Relaxed point defects in MgIn2SnAs4 (I-42m)

Each is one defect in a periodic cell, named by the atoms that it adds and removes. Nearby atoms may have rearranged, and its site needn't be the most stable one. Unless it was free, the lattice is the bulk crystal's, which may come from another functional.

One interstitial Cd atom (As24CdIn12Mg6Sn6), relaxed in r2SCAN+rVV10:
49
Lattice="3.0373 -9.112 -6.0099 3.0373 9.112 -6.0099 9.112 -3.0373 6.0099" pbc="T T T"
In 6.35 -2.872 -8.745
As 4.584 -4.602 -7.534
As 4.663 1.48 -7.524
As 7.856 -1.374 -7.278
Sn 6.103 -6.11 -6.032
Mg 3.076 -3.078 -6.038
Sn 6.145 0.04 -5.966
Sn 12.106 -0.043 -5.942
Mg 3.058 8.971 -5.908
Mg 9.163 -3.04 -5.849
As 4.559 -7.614 -4.554
As 4.595 -1.541 -4.566
As 4.396 4.592 -4.624
As 7.616 -4.617 -4.498
As 7.634 1.564 -4.488
As 13.764 -4.717 -4.415
As 10.682 -1.554 -4.384
In 5.934 3.049 -3.155
In 6.146 -9.051 -3.026
In 3.072 -6.056 -3.049
In 9.206 -6.128 -3.002
In 6.087 -3.063 -3.005
In 12.265 -3.128 -2.973
In 3.077 -0.003 -3.049
In 12.122 3.014 -3.001
In 9.105 -0.006 -2.947
As 7.207 4.839 -1.802
As 7.649 -7.575 -1.452
As 4.555 -4.562 -1.47
As 10.672 -4.572 -1.456
As 7.591 -1.55 -1.463
As 1.508 -1.492 -1.54
As 4.596 1.508 -1.513
As 10.532 1.603 -1.443
As 10.459 -10.896 -1.283
Mg 12.155 -0.081 -0.228
Sn 8.807 3.393 -0.224
Mg 6.091 -6.07 -0.012
Sn 9.13 -3.058 0.003
Sn 2.999 -3.02 -0.049
Mg 6.161 0.056 -0.036
As 4.539 -1.411 1.342
As 10.632 -7.59 1.464
As 7.578 -4.551 1.482
As 10.632 -1.474 1.475
As 7.711 1.465 1.5
Cd 10.561 1.583 1.499
In 5.97 -2.98 2.862
In 8.909 -0.271 3.219

One interstitial Cd atom (As24CdIn12Mg6Sn6, charge -2), relaxed in r2SCAN+rVV10:
49
Lattice="3.0373 -9.112 -6.0099 3.0373 9.112 -6.0099 9.112 -3.0373 6.0099" pbc="T T T"
In 9.032 -0.003 -8.907
In 6.134 -3.069 -8.823
As 4.51 -4.688 -7.533
As 7.654 -1.548 -7.269
As 4.652 1.696 -7.264
Sn 6.045 -6.127 -6.008
Sn 6 6.06 -5.969
Sn 6.122 0.036 -5.876
Mg 3.027 3.066 -5.752
Mg 9.087 3.111 -5.759
Mg 9.123 -3.027 -5.701
Cd 11.531 -5.449 -4.672
As 4.511 -1.566 -4.584
As 4.52 -7.62 -4.492
As 7.516 -4.649 -4.467
As 10.753 -1.477 -4.426
As 13.981 -4.419 -4.341
As 7.641 1.489 -4.327
As 4.615 4.547 -4.348
In 8.919 -6.448 -3.104
In 2.99 -0.01 -3.069
In 12.243 2.794 -3.15
In 3.082 -6.021 -2.974
In 6.048 -3.043 -2.975
In 12.419 -2.837 -2.92
In 8.771 6.123 -2.943
In 9.172 -0.078 -2.83
In 6.113 2.999 -2.795
As 10.751 -4.72 -2.131
As 1.511 -1.62 -1.564
As 10.535 -10.719 -1.462
As 4.577 -4.552 -1.373
As 7.719 -1.755 -1.408
As 4.519 1.404 -1.435
As 10.784 1.416 -1.415
As 7.457 -7.592 -1.284
As 7.501 4.551 -1.165
Sn 10.198 3.995 -1.114
Mg 12.142 -5.961 -0.312
Mg 6.108 -0.207 -0.117
Mg 0.092 0 -0.078
Sn 9.142 -9.116 0.004
Sn 9.275 -3.546 -0.026
As 10.816 -7.579 1.298
As 10.548 -1.615 1.414
As 7.496 1.272 1.388
As 4.436 -1.426 1.452
As 7.494 -4.526 1.786
In 9.003 -0.145 2.937

One interstitial Cd atom (As24CdIn12Mg6Sn6, charge -1, atomic moments summing to 0.5 μB), loosely relaxed in r2SCAN+rVV10:
49
Lattice="3.0373 -9.112 -6.0099 3.0373 9.112 -6.0099 9.112 -3.0373 6.0099" pbc="T T T"
In 6.109 -3.101 -8.928
In 9.098 -0.075 -8.925
In 6.109 2.96 -8.948
As 4.563 -4.627 -7.462
As 7.619 -1.596 -7.364
As 4.565 1.542 -7.345
Mg 3.087 -2.997 -6.096
Sn 12.173 -0.092 -5.974
Sn 6.068 6.055 -6.003
Sn 6.085 -6.1 -5.946
Mg 9.132 -3.084 -5.877
Sn 6.104 -0.024 -5.936
Mg 3.047 3.04 -5.875
Mg 9.095 3.059 -5.849
Cd 11.272 -5.347 -4.872
As 4.591 -7.651 -4.464
As 4.556 -1.56 -4.505
As 10.664 -1.563 -4.454
As 4.593 4.553 -4.468
As 7.607 -4.629 -4.435
As 13.792 -4.506 -4.366
As 7.6 1.491 -4.427
In 6.073 -3.08 -2.964
In 3.023 -0.03 -3.001
In 8.978 -6.331 -2.909
In 12.182 -3.009 -2.882
In 9.153 -0.033 -2.941
In 6.087 3.025 -2.924
As 10.586 -4.637 -1.549
As 1.516 -1.612 -1.517
As 10.749 1.414 -1.47
As 4.531 1.498 -1.456
As 10.593 -10.759 -1.435
As 4.578 -4.602 -1.411
As 7.613 -1.575 -1.438
As 7.568 4.613 -1.439
As 7.474 -7.681 -1.275
Sn 10.253 3.995 -1.091
Mg 6.107 0.013 -0.052
Sn 9.127 -3.143 0.032
Mg 0.084 -0.022 0.04
As 10.833 -7.716 1.349
As 4.508 -1.423 1.393
As 10.608 -1.549 1.511
As 7.643 -4.609 1.611
As 7.512 1.346 1.587
In 9.294 -6.348 2.888
In 5.947 -2.969 2.893
In 9.058 -0.088 3.079

One interstitial Cd atom (As64CdIn32Mg16Sn16, charge +2), relaxed in r2SCAN+rVV10:
129
Lattice="0 -12.1493 -12.0198 -12.1493 0 -12.0198 12.1493 0 -12.0198" pbc="T T T"
As -1.537 -10.618 -31.512
Mg 3.029 -9.113 -30.042
As -4.551 -10.637 -28.576
As 1.523 -10.639 -28.578
As -1.496 -7.631 -28.598
In 0.015 -9.129 -27.048
In 6.071 -9.112 -27.032
In 3.04 -6.085 -27.026
As -1.483 -10.702 -25.555
As -4.573 -7.675 -25.555
As -1.526 -4.49 -25.55
As -7.603 -10.651 -25.495
As 4.546 -10.632 -25.515
As 1.503 -7.602 -25.517
Mg 6.053 -12.116 -24.022
Sn -3.041 -9.293 -24.039
Sn 3.039 -9.105 -24.033
Sn 9.102 -9.106 -24.036
Cd -3.052 -6.086 -24.029
Mg 0.066 -6.077 -24.027
Mg 6.07 -6.074 -24.029
Sn 3.034 -3.045 -24.039
As -10.634 -10.629 -22.557
As 1.513 -10.649 -22.577
As 7.577 -10.626 -22.557
As -7.596 -7.603 -22.553
As 4.556 -7.587 -22.557
As -4.595 -10.697 -22.52
As -1.517 -7.678 -22.513
As 1.507 -4.55 -22.549
As -4.573 -4.48 -22.511
As -1.495 -1.46 -22.519
In 9.085 -12.118 -21.014
In -6.097 -9.127 -21.027
In 6.062 -9.113 -21.029
In 12.131 -9.119 -21.038
In 3.046 -6.063 -21.041
In 0.01 -3.025 -21.024
In 3.032 0.001 -21.034
In 0.112 -9.187 -20.93
In -3.042 -6.078 -20.877
As -7.613 -10.629 -19.498
As -1.54 -10.628 -19.494
As 4.539 -10.626 -19.501
As -10.631 -7.618 -19.512
As -4.589 -7.626 -19.473
As 1.545 -7.567 -19.48
As 7.59 -7.598 -19.512
As -7.642 -4.588 -19.477
As -1.501 -4.525 -19.471
As 4.538 -4.534 -19.513
As -4.557 -1.529 -19.5
As 1.525 -1.519 -19.499
Sn 6.059 -6.071 -18.061
Sn -6.077 -12.147 -18.029
Mg -3.033 -9.107 -18.006
Mg 3.027 -9.126 -18.016
Mg 9.09 -9.111 -18.035
Sn -6.091 -6.079 -17.993
Sn 0.001 -6.074 -17.992
Mg -3.063 -3.045 -18.009
Mg 3.03 -3.035 -18.022
Sn -0.013 -0.003 -18.03
As -4.564 -10.613 -16.559
As 4.519 -7.563 -16.569
As -10.62 -4.588 -16.56
As 7.557 -4.529 -16.576
As -1.529 -1.538 -16.564
As 4.541 -1.516 -16.557
As 1.513 -10.632 -16.544
As -7.613 -7.61 -16.538
As -1.528 -7.594 -16.537
As -4.563 -4.558 -16.537
As 1.521 -4.539 -16.541
As -7.61 -1.528 -16.544
In 9.101 -6.086 -15.176
In 5.95 -9.19 -15.122
In -3.039 -12.108 -15.033
In -0.005 -9.113 -15.018
In -3.046 -6.076 -15.007
In 3.014 -6.065 -15.008
In -6.089 -3.042 -15.017
In -0.015 -3.036 -15.015
In 6.05 -3.025 -15.028
In -3.057 -0.043 -15.038
In 3.032 -0.002 -15.019
As -1.519 -10.628 -13.49
As -4.575 -7.586 -13.488
As 1.499 -7.582 -13.491
As -7.594 -4.569 -13.489
As -1.519 -4.563 -13.491
As 4.554 -4.551 -13.502
As -10.648 -1.504 -13.47
As -4.575 -1.523 -13.491
As 1.511 -1.519 -13.495
As 7.54 -1.453 -13.527
Mg -0.002 -12.117 -12.012
Sn 3.02 -9.105 -12.02
Mg -0.016 -6.076 -12.011
Mg 5.993 -6.077 -12.015
Sn -3.046 -3.045 -12.017
Sn 3.017 -3.049 -12.015
Sn 9.097 -2.865 -12.015
Mg -6.094 -0.031 -12.016
Mg 0.001 -0.036 -12.004
As 4.542 -1.507 -10.559
As -1.523 -7.592 -10.54
As -4.57 -4.56 -10.54
As 1.501 -4.569 -10.538
As -7.607 -1.522 -10.539
As -1.519 -1.529 -10.538
In -3.045 -6.075 -9.022
In 3.013 -6.093 -9.024
In -6.075 -3.033 -9.02
In -0.007 -3.044 -9.009
In -3.027 -0.039 -8.993
In 3.026 -0.005 -8.999
In 5.941 -2.973 -8.915
As -1.536 -4.555 -7.488
As -4.557 -1.535 -7.472
As 1.513 -1.53 -7.481
Sn -0.002 -6.08 -6.038
Mg -3.037 -3.041 -6.013
Mg 3.019 -3.033 -5.992
Sn -0.003 -0.005 -6.001
Sn 6.053 -0.007 -6.005
As -1.548 -1.518 -4.529
In 0.089 -2.973 -3.086
In 3.024 -0.007 -3.003

One interstitial Cd atom (As64CdIn32Mg16Sn16, charge +1, atomic moments summing to 0.6 μB), relaxed in r2SCAN+rVV10:
129
Lattice="0 -12.1493 -12.0198 -12.1493 0 -12.0198 12.1493 0 -12.0198" pbc="T T T"
As -1.5 -10.597 -31.524
As 1.529 -10.624 -28.587
As -1.51 -7.609 -28.601
As -4.548 -10.582 -28.544
In -3.041 -12.144 -27.051
In 3.039 -12.148 -27.056
In 0.004 -9.113 -27.057
As -1.473 -4.591 -25.591
As -7.582 -10.627 -25.519
As -1.503 -10.641 -25.532
As 4.564 -10.632 -25.533
As -4.538 -7.564 -25.508
As 1.516 -7.586 -25.531
Mg 6.07 -12.139 -24.055
Sn -3.032 -9.124 -24.056
Sn 3.041 -9.109 -24.053
Mg 0.007 -6.079 -24.055
Mg -6.071 -12.142 -24.044
As -1.488 -1.487 -22.651
As -10.621 -10.623 -22.562
As -4.554 -10.634 -22.57
As 1.514 -10.634 -22.583
As 7.566 -10.599 -22.602
As -7.585 -7.586 -22.558
As -1.485 -7.611 -22.592
As 4.569 -7.582 -22.589
As -4.568 -4.562 -22.628
As 1.551 -4.587 -22.603
In -9.091 -12.14 -21.054
In 3.023 -12.132 -21.036
In 9.1 -12.023 -21.048
In -6.075 -9.122 -21.048
In 0.014 -9.126 -21.036
In 6.07 -9.086 -21.041
In -3.01 -6.178 -21.033
In 3.064 -6.082 -21.04
In 0.122 -3.057 -21.049
Cd -3.015 -3.015 -21.007
As -7.6 -10.617 -19.515
As -1.521 -10.621 -19.514
As 4.52 -10.58 -19.534
As -10.614 -7.595 -19.517
As -4.561 -7.614 -19.499
As 1.568 -7.631 -19.535
As 7.605 -7.592 -19.519
As -7.614 -4.556 -19.498
As -1.454 -4.605 -19.462
As 4.556 -4.546 -19.517
As 1.549 -1.505 -19.508
As -4.599 -1.448 -19.46
Sn -6.073 -12.145 -18.047
Sn 0.011 -12.138 -18.039
Sn 5.994 -12.048 -17.961
Mg -9.109 -9.107 -18.036
Mg -3.019 -9.111 -18.029
Mg 3.044 -9.105 -18.013
Mg 9.102 -9.104 -18.034
Sn 0.098 -6.16 -17.96
Sn -6.068 -6.067 -18.029
Sn 6.073 -6.077 -18.041
Mg -3.028 -3.032 -17.991
Mg 3.043 -3.048 -18.035
Sn 0.003 0 -18.034
As -4.556 -10.609 -16.579
As 1.529 -10.622 -16.55
As -7.594 -7.595 -16.565
As -10.606 -4.556 -16.579
As -4.547 -4.551 -16.558
As 7.6 -4.551 -16.575
As -1.512 -1.515 -16.553
As 4.54 -1.514 -16.58
As -1.509 -7.63 -16.527
As 4.559 -7.591 -16.547
As 1.568 -4.554 -16.526
As -7.622 -1.511 -16.53
In -3.027 -12.124 -15.072
In 9.112 -6.094 -15.073
In 6.058 -3.04 -15.073
In 3.026 -12.141 -15.008
In -6.07 -9.106 -15.035
In 0.009 -9.128 -15.004
In 6.081 -9.081 -15.001
In -9.106 -6.072 -15.034
In -3.019 -6.07 -15.034
In 3.068 -6.07 -15.001
In -6.066 -3.022 -15.034
In 0.01 -3.043 -15.031
As 7.557 -1.474 -13.57
As -1.526 -10.645 -13.497
As -4.562 -7.57 -13.516
As 1.521 -7.583 -13.497
As -7.57 -4.562 -13.519
As -1.504 -4.559 -13.503
As 4.584 -4.537 -13.49
As -10.64 -1.526 -13.497
As -4.559 -1.504 -13.501
As 1.508 -1.502 -13.51
Sn 9.118 -3.031 -12.215
Mg 0.06 -12.09 -12.071
Mg 6.037 -6.108 -12.053
Sn -3.032 -9.086 -12.043
Sn 3.047 -9.103 -12.025
Mg -6.065 -6.064 -12.027
Mg 0.007 -6.068 -12.024
Sn -9.086 -3.035 -12.044
Sn -3.032 -3.033 -12.031
Sn 3.026 -3.03 -12.037
Mg -0.002 0 -12.023
As -1.51 -7.579 -10.554
As -4.554 -4.555 -10.554
As 1.518 -4.552 -10.551
As -7.578 -1.514 -10.555
As -1.511 -1.512 -10.552
As 4.538 -1.482 -10.571
In 0.015 -9.09 -9.034
In -3.033 -6.065 -9.025
In 3.033 -6.071 -9.029
In -6.064 -3.036 -9.024
In 0.002 -3.03 -9.022
In 5.972 -3.001 -9.009
In -3.03 0 -9.023
As -1.521 -4.544 -7.495
As -4.545 -1.521 -7.497
As 1.527 -1.518 -7.496
Sn 0.007 -6.072 -6.028
Mg -3.034 -3.032 -6.02
Mg 3.037 -3.015 -6.009
As -1.516 -1.517 -4.554
In 0.028 -3.027 -3.053
